Relaxed crystal structures

Y2ZrGeSe6 (R-3m), relaxed in r2SCAN+rVV10:
{"group": "R-3m", "cell": {"a": 3.991, "c": 57.356}, "sites": [["Y", "6c", 0, 0, 0.1049], ["Zr", "3a", 0, 0, 0], ["Ge", "3b", 0, 0, 0.5], ["Se", "6c", 0, 0, 0.195], ["Se", "6c", 0, 0, 0.3076], ["Se", "6c", 0, 0, 0.4131]]}

Y2ZrGeSe6 (C2/m), relaxed in r2SCAN+rVV10:
{"group": "C2/m", "cell": {"a": 6.858, "b": 12.033, "c": 6.838, "beta": 108.67}, "sites": [["Ge", "2b", 0, 0.5, 0], ["Zr", "2c", 0, 0, 0.5], ["Y", "4h", 0, 0.667, 0.5], ["Se", "4i", 0.2458, 0, 0.2545], ["Se", "8j", 0.2624, 0.3434, 0.2533]]}

Y2ZrGeSe6 (C2/m), relaxed in r2SCAN+rVV10:
{"group": "C2/m", "cell": {"a": 6.993, "b": 11.965, "c": 6.716, "beta": 110.1}, "sites": [["Zr", "2b", 0, 0.5, 0], ["Ge", "2c", 0, 0, 0.5], ["Y", "4h", 0, 0.6688, 0.5], ["Se", "4i", 0.2578, 0, 0.2381], ["Se", "8j", 0.2451, 0.3413, 0.2429]]}

Y2ZrGeSe6 (Pnnm), relaxed in r2SCAN+rVV10:
{"group": "Pnnm", "cell": {"a": 14.113, "b": 17.384, "c": 3.887}, "sites": [["Y", "4g", 0.2644, 0.0936, 0], ["Y", "4g", 0.452, 0.285, 0], ["Zr", "2a", 0, 0, 0], ["Zr", "2c", 0, 0.5, 0], ["Ge", "4g", 0.3166, 0.8211, 0], ["Se", "4g", 0.1099, 0.2357, 0], ["Se", "4g", 0.1239, 0.89, 0], ["Se", "4g", 0.1829, 0.7122, 0], ["Se", "4g", 0.1862, 0.4816, 0], ["Se", "4g", 0.4058, 0.5779, 0], ["Se", "4g", 0.4813, 0.1073, 0]]}

Y2ZrGeSe6 (P21/m), no spin, relaxed in r2SCAN+rVV10:
{"group": "P2_1/m", "cell": {"a": 11.64, "b": 3.957, "c": 11.374, "beta": 108.71}, "sites": [["Zr", "2e", 0.9406, 0.25, 0.3427], ["Ge", "2e", 0.6455, 0.25, 0.5983], ["Y", "2e", 0.5316, 0.25, 0.197], ["Y", "2e", 0.1837, 0.25, -0.0067], ["Se", "2e", 0.1023, 0.75, 0.4355], ["Se", "2e", 0.7738, 0.75, 0.2498], ["Se", "2e", 0.9867, 0.25, 0.1278], ["Se", "2e", 0.5674, 0.75, 0.3888], ["Se", "2e", 0.3021, 0.25, 0.2461], ["Se", "2e", 0.3801, 0.75, 0.0213]]}

Y2ZrGeSe6 (C2/m), relaxed in r2SCAN+rVV10:
{"group": "C2/m", "cell": {"a": 13.469, "b": 3.965, "c": 10.931, "beta": 112.12}, "sites": [["Zr", "2a", 0, 0, 0], ["Ge", "2c", 0, 0, 0.5], ["Y", "4i", 0.3252, 0, 0.681], ["Se", "4i", 0.6483, 0, 0.0542], ["Se", "4i", -0.0152, 0, 0.746], ["Se", "4i", 0.3406, 0, 0.4205]]}

Y2ZrGeSe6 (P21/m), relaxed in r2SCAN+rVV10:
{"group": "P2_1/m", "cell": {"a": 11.251, "b": 3.998, "c": 11.944, "beta": 108.64}, "sites": [["Y", "2e", 0.0611, 0.25, 0.1655], ["Y", "2e", 0.8195, 0.25, 0.4981], ["Zr", "2e", 0.3526, 0.25, 0.9134], ["Ge", "2e", 0.4328, 0.25, 0.347], ["Se", "2e", 0.0142, 0.25, 0.3822], ["Se", "2e", 0.1182, 0.25, 0.9446], ["Se", "2e", 0.3874, 0.25, 0.5412], ["Se", "2e", 0.5914, 0.25, 0.9235], ["Se", "2e", 0.6977, 0.25, 0.2417], ["Se", "2e", 0.7599, 0.25, 0.723]]}

Y2ZrGeSe6 (Fdd2), no spin, relaxed in r2SCAN+rVV10:
{"group": "Fdd2", "cell": {"a": 7.965, "b": 11.162, "c": 24.108}, "sites": [["Y", "8a", 0, 0, 0.0833], ["Y", "8a", 0, 0, 0.9166], ["Zr", "8a", 0, 0, 0.2474], ["Ge", "8a", 0, 0, 0.7566], ["Se", "16b", 0.0017, 0.2553, 0.0787], ["Se", "16b", -0.0005, 0.2424, 0.2504], ["Se", "16b", 0.0119, 0.2477, 0.4211]]}

Y2ZrGeSe6 (Cm), relaxed in r2SCAN+rVV10:
{"group": "Cm", "cell": {"a": 6.879, "b": 11.902, "c": 51.997, "beta": 90.04}, "sites": [["Se", "2a", 0, 0, 0], ["Se", "4b", -0.0185, 0.3434, 0.0005], ["Zr", "2a", 0.3111, 0, 0.0279], ["Y", "4b", 0.3227, 0.3307, 0.0288], ["Se", "2a", 0.6451, 0, 0.0633], ["Se", "4b", 0.6616, 0.3407, 0.0613], ["Ge", "2a", -0.0333, 0, 0.0991], ["Ge", "4b", -0.0043, 0.3434, 0.0991], ["Se", "2a", 0.3288, 0, 0.1267], ["Se", "4b", 0.3163, 0.3376, 0.1269], ["Y", "2a", 0.6546, 0, 0.1583], ["Se", "2a", -0.015, 0, 0.193], ["Se", "4b", -0.0129, 0.3341, 0.1932], ["Y", "2a", 0.3192, 0, 0.2242], ["Y", "4b", 0.3203, 0.3324, 0.2242], ["Se", "2a", 0.6547, 0, 0.2572], ["Se", "4b", 0.6525, 0.3341, 0.2573], ["Y", "2a", -0.0147, 0, 0.2872], ["Se", "2a", 0.3176, 0, 0.3222], ["Se", "4b", 0.321, 0.3344, 0.3224], ["Y", "2a", 0.6505, 0, 0.3532], ["Y", "4b", 0.6546, 0.3328, 0.3532], ["Se", "2a", -0.0185, 0, 0.3868], ["Se", "4b", -0.0115, 0.3313, 0.3867], ["Ge", "4b", 0.3206, 0.3349, 0.4186], ["Se", "2a", 0.6589, 0, 0.45], ["Se", "4b", 0.6514, 0.3312, 0.45], ["Y", "2a", -0.0106, 0, 0.4838], ["Y", "4b", -0.0142, 0.3328, 0.4839], ["Se", "2a", 0.3217, 0, 0.5145], ["Se", "4b", 0.3196, 0.3341, 0.5144], ["Y", "2a", 0.654, 0, 0.5504], ["Se", "2a", -0.0206, 0, 0.5811], ["Se", "4b", -0.0083, 0.3375, 0.5808], ["Ge", "2a", 0.3422, 0, 0.6091], ["Ge", "4b", 0.3125, 0.3433, 0.6089], ["Se", "2a", 0.662, 0, 0.6442], ["Se", "4b", 0.6467, 0.3407, 0.6464], ["Zr", "2a", -0.0022, 0, 0.6801], ["Y", "4b", -0.0147, 0.3305, 0.6789], ["Se", "2a", 0.3086, 0, 0.7078], ["Se", "4b", 0.3266, 0.3435, 0.7073], ["Se", "2a", 0.653, 0, 0.7665], ["Se", "4b", 0.6534, 0.3332, 0.7665], ["Zr", "2a", -0.0133, 0, 0.795], ["Zr", "4b", -0.0133, 0.3333, 0.7951], ["Se", "2a", 0.3198, 0, 0.8236], ["Se", "4b", 0.3202, 0.3334, 0.8236], ["Se", "2a", 0.6538, 0, 0.8822], ["Se", "4b", 0.6535, 0.3332, 0.8822], ["Zr", "2a", -0.013, 0, 0.9108], ["Zr", "4b", -0.0131, 0.3333, 0.9108], ["Se", "2a", 0.3204, 0, 0.9391], ["Se", "4b", 0.3204, 0.3333, 0.9393]]}

Y2ZrGeSe6 (P-1), relaxed in r2SCAN+rVV10:
{"group": "P-1", "cell": {"a": 11.244, "b": 8.015, "c": 11.469, "alpha": 89.63, "beta": 109.2, "gamma": 89.98}, "sites": [["Zr", "2i", 0.9335, 0.1193, 0.3361], ["Ge", "2i", 0.9544, 0.624, 0.339], ["Ge", "2i", 0.6529, 0.1258, 0.5959], ["Zr", "2i", 0.6567, 0.623, 0.5758], ["Y", "2i", 0.553, 0.1244, 0.1978], ["Y", "2i", 0.5516, 0.623, 0.1998], ["Y", "2i", 0.185, 0.125, 0.0024], ["Y", "2i", 0.1808, 0.6271, 0.9997], ["Se", "2i", 0.107, 0.3642, 0.4256], ["Se", "2i", 0.1026, 0.8758, 0.44], ["Se", "2i", 0.764, 0.3625, 0.2341], ["Se", "2i", 0.7628, 0.8819, 0.2324], ["Se", "2i", 0.9893, 0.1191, 0.1263], ["Se", "2i", 0.9836, 0.626, 0.1218], ["Se", "2i", 0.5827, 0.38, 0.4075], ["Se", "2i", 0.5815, 0.8648, 0.4039], ["Se", "2i", 0.315, 0.1338, 0.2605], ["Se", "2i", 0.3071, 0.6199, 0.2571], ["Se", "2i", 0.3868, 0.3763, 0.0354], ["Se", "2i", 0.3894, 0.8745, 0.0404]]}

Y2ZrGeSe6 (R3), no spin, relaxed in r2SCAN+rVV10:
{"group": "R3", "cell": {"a": 7.017, "c": 18.728}, "sites": [["Zr", "3a", 0, 0, 0.153], ["Y", "3a", 0, 0, 0.3475], ["Y", "3a", 0, 0, 0.6507], ["Ge", "3a", 0, 0, 0.8462], ["Se", "9b", 0.3042, -0.0006, 0.2434], ["Se", "9b", 0.6743, 0.9796, 0.7487]]}

Y2ZrGeSe6 (P21/c), no spin, relaxed in r2SCAN+rVV10:
{"group": "P2_1/n", "cell": {"a": 7.908, "b": 10.572, "c": 11.05, "beta": 90.27}, "sites": [["Zr", "4e", 0.1271, 0.319, 0.9855], ["Ge", "4e", 0.6298, 0.3145, 0.9564], ["Y", "4e", 0.124, 0.4977, 0.3031], ["Y", "4e", 0.6252, 0.4879, 0.3003], ["Se", "4e", 0.12, 0.8692, 0.0381], ["Se", "4e", 0.6277, 0.8696, 0.0395], ["Se", "4e", 0.1208, 0.5594, 0.8896], ["Se", "4e", 0.632, 0.5625, 0.8846], ["Se", "4e", 0.1214, 0.1934, 0.2202], ["Se", "4e", 0.6283, 0.1987, 0.2449]]}

Y2ZrGeSe6 (P-1), relaxed in r2SCAN+rVV10:
{"group": "P-1", "cell": {"a": 11.243, "b": 8.014, "c": 12.171, "alpha": 70.4, "beta": 108.02, "gamma": 89.99}, "sites": [["Zr", "2i", 0.9338, 0.2008, 0.336], ["Ge", "2i", 0.9542, 0.7032, 0.339], ["Ge", "2i", 0.6534, 0.0777, 0.5954], ["Zr", "2i", 0.6565, 0.5854, 0.5759], ["Y", "2i", 0.5528, 0.2746, 0.1983], ["Y", "2i", 0.552, 0.7736, 0.1994], ["Y", "2i", 0.1843, 0.3765, 0.0008], ["Y", "2i", 0.1818, 0.8745, 0.0015], ["Se", "2i", 0.1073, 0.401, 0.4254], ["Se", "2i", 0.1024, 0.9054, 0.4399], ["Se", "2i", 0.7635, 0.4952, 0.234], ["Se", "2i", 0.7636, 0.0154, 0.2325], ["Se", "2i", 0.9891, 0.3097, 0.1254], ["Se", "2i", 0.9835, 0.8115, 0.1225], ["Se", "2i", 0.5827, 0.4264, 0.4076], ["Se", "2i", 0.5812, 0.913, 0.4034], ["Se", "2i", 0.3143, 0.2531, 0.26], ["Se", "2i", 0.3077, 0.7419, 0.258], ["Se", "2i", 0.3896, 0.6062, 0.0394], ["Se", "2i", 0.3868, 0.1067, 0.0366]]}

Y2ZrGeSe6 (P-1), relaxed in HSE06+D3:
{"group": "P-1", "cell": {"a": 11.068, "b": 7.892, "c": 11.32, "alpha": 89.64, "beta": 109.27, "gamma": 89.96}, "sites": [["Zr", "2i", 0.9337, 0.1196, 0.337], ["Ge", "2i", 0.9519, 0.6246, 0.34], ["Ge", "2i", 0.6539, 0.1243, 0.5942], ["Zr", "2i", 0.656, 0.6232, 0.575], ["Y", "2i", 0.5529, 0.1246, 0.1987], ["Y", "2i", 0.5522, 0.6232, 0.2009], ["Y", "2i", 0.1841, 0.1254, 0.0019], ["Y", "2i", 0.18, 0.6271, 0.9999], ["Se", "2i", 0.1071, 0.3645, 0.4285], ["Se", "2i", 0.1049, 0.8759, 0.4402], ["Se", "2i", 0.7644, 0.3652, 0.2346], ["Se", "2i", 0.7629, 0.8797, 0.2328], ["Se", "2i", 0.9923, 0.1187, 0.1283], ["Se", "2i", 0.9865, 0.6257, 0.1237], ["Se", "2i", 0.5848, 0.3769, 0.408], ["Se", "2i", 0.5834, 0.8677, 0.4048], ["Se", "2i", 0.3142, 0.1345, 0.2601], ["Se", "2i", 0.3079, 0.6204, 0.2575], ["Se", "2i", 0.3866, 0.3765, 0.0348], ["Se", "2i", 0.389, 0.8746, 0.0393]]}

Y2ZrGeSe6 (Fdd2), relaxed in HSE06+D3:
{"group": "Fdd2", "cell": {"a": 7.819, "b": 10.979, "c": 23.741}, "sites": [["Y", "8a", 0, 0, 0.0833], ["Y", "8a", 0, 0, 0.9167], ["Zr", "8a", 0, 0, 0.2478], ["Ge", "8a", 0, 0, 0.7559], ["Se", "16b", -0.0019, 0.2573, 0.0797], ["Se", "16b", -0.0051, 0.2438, 0.2504], ["Se", "16b", 0.0077, 0.2452, 0.4209]]}

Y2ZrGeSe6 (P2/c), relaxed in r2SCAN+rVV10:
{"group": "P2/c", "cell": {"a": 6.913, "b": 23.965, "c": 6.972, "beta": 108.09}, "sites": [["Y", "2e", 0, 0.0419, 0.25], ["Y", "2e", 0, 0.8701, 0.25], ["Y", "2f", 0.5, 0.1245, 0.25], ["Y", "2f", 0.5, 0.2957, 0.25], ["Zr", "2e", 0, 0.2172, 0.25], ["Zr", "2e", 0, 0.3752, 0.25], ["Ge", "2e", 0, 0.5269, 0.25], ["Ge", "2f", 0.5, 0.4456, 0.25], ["Se", "4g", 0.2299, 0.2912, 0.4847], ["Se", "4g", 0.2297, 0.4531, 0.4849], ["Se", "4g", 0.2371, 0.1299, 0.4865], ["Se", "4g", 0.2452, 0.044, 0.9918], ["Se", "4g", 0.2478, 0.2091, 0.0125], ["Se", "4g", 0.2511, 0.3774, 0.0162]]}

Y2MgZrSe6 (P2/c), no spin, relaxed in r2SCAN+rVV10:
{"group": "P2/c", "cell": {"a": 6.89, "b": 23.585, "c": 6.93, "beta": 109.16}, "sites": [["Y", "2e", 0, 0.0432, 0.25], ["Y", "2e", 0, 0.8678, 0.25], ["Y", "2f", 0.5, 0.1282, 0.25], ["Y", "2f", 0.5, 0.3035, 0.25], ["Zr", "2e", 0, 0.2215, 0.25], ["Zr", "2e", 0, 0.3824, 0.25], ["Mg", "2e", 0, 0.5387, 0.25], ["Mg", "2f", 0.5, 0.461, 0.25], ["Se", "4g", 0.2337, 0.2973, 0.4853], ["Se", "4g", 0.2465, 0.4594, 0.4959], ["Se", "4g", 0.2405, 0.1328, 0.4901], ["Se", "4g", 0.2465, 0.0447, 0.9947], ["Se", "4g", 0.2453, 0.2142, 0.0114], ["Se", "4g", 0.2389, 0.3838, 0.0095]]}

Y2MgZrSe6 (Fdd2), no spin, relaxed in r2SCAN+rVV10:
{"group": "Fdd2", "cell": {"a": 7.738, "b": 11.208, "c": 24.116}, "sites": [["Y", "8a", 0, 0, 0.0833], ["Y", "8a", 0, 0, 0.9166], ["Zr", "8a", 0, 0, 0.2506], ["Mg", "8a", 0, 0, 0.75], ["Se", "16b", 0.002, 0.2524, 0.0779], ["Se", "16b", -0.0061, 0.2413, 0.2499], ["Se", "16b", 0.0026, 0.2482, 0.4213]]}

Y2ZrGeSe6 (P2/c), relaxed in HSE06+D3:
{"group": "P2/c", "cell": {"a": 6.812, "b": 23.622, "c": 6.834, "beta": 108.75}, "sites": [["Y", "2e", 0, 0.0427, 0.25], ["Y", "2e", 0, 0.8709, 0.25], ["Y", "2f", 0.5, 0.126, 0.25], ["Y", "2f", 0.5, 0.2968, 0.25], ["Zr", "2e", 0, 0.218, 0.25], ["Zr", "2e", 0, 0.3755, 0.25], ["Ge", "2e", 0, 0.5285, 0.25], ["Ge", "2f", 0.5, 0.4474, 0.25], ["Se", "4g", 0.2347, 0.2917, 0.4931], ["Se", "4g", 0.2353, 0.4534, 0.4897], ["Se", "4g", 0.2425, 0.1308, 0.492], ["Se", "4g", 0.2509, 0.043, 0.9941], ["Se", "4g", 0.2452, 0.2109, 0.0065], ["Se", "4g", 0.2458, 0.378, 0.0089]]}

Y2ZrGeSe6 (P21/c), relaxed in HSE06+D3:
{"group": "P2_1/c", "cell": {"a": 7.964, "b": 10.607, "c": 10.827, "beta": 90.2}, "sites": [["Y", "4e", 0.1253, 0.0042, 0.192], ["Y", "4e", 0.3732, 0.6841, 0.9879], ["Zr", "4e", 0.123, 0.1779, 0.5178], ["Ge", "4e", 0.3789, 0.0507, 0.8245], ["Se", "4e", 0.1088, 0.6376, 0.4598], ["Se", "4e", 0.1124, 0.5576, 0.1175], ["Se", "4e", 0.1234, 0.2006, 0.7674], ["Se", "4e", 0.3596, 0.0629, 0.3882], ["Se", "4e", 0.3636, 0.1374, 0.0441], ["Se", "4e", 0.3747, 0.6948, 0.7228]]}
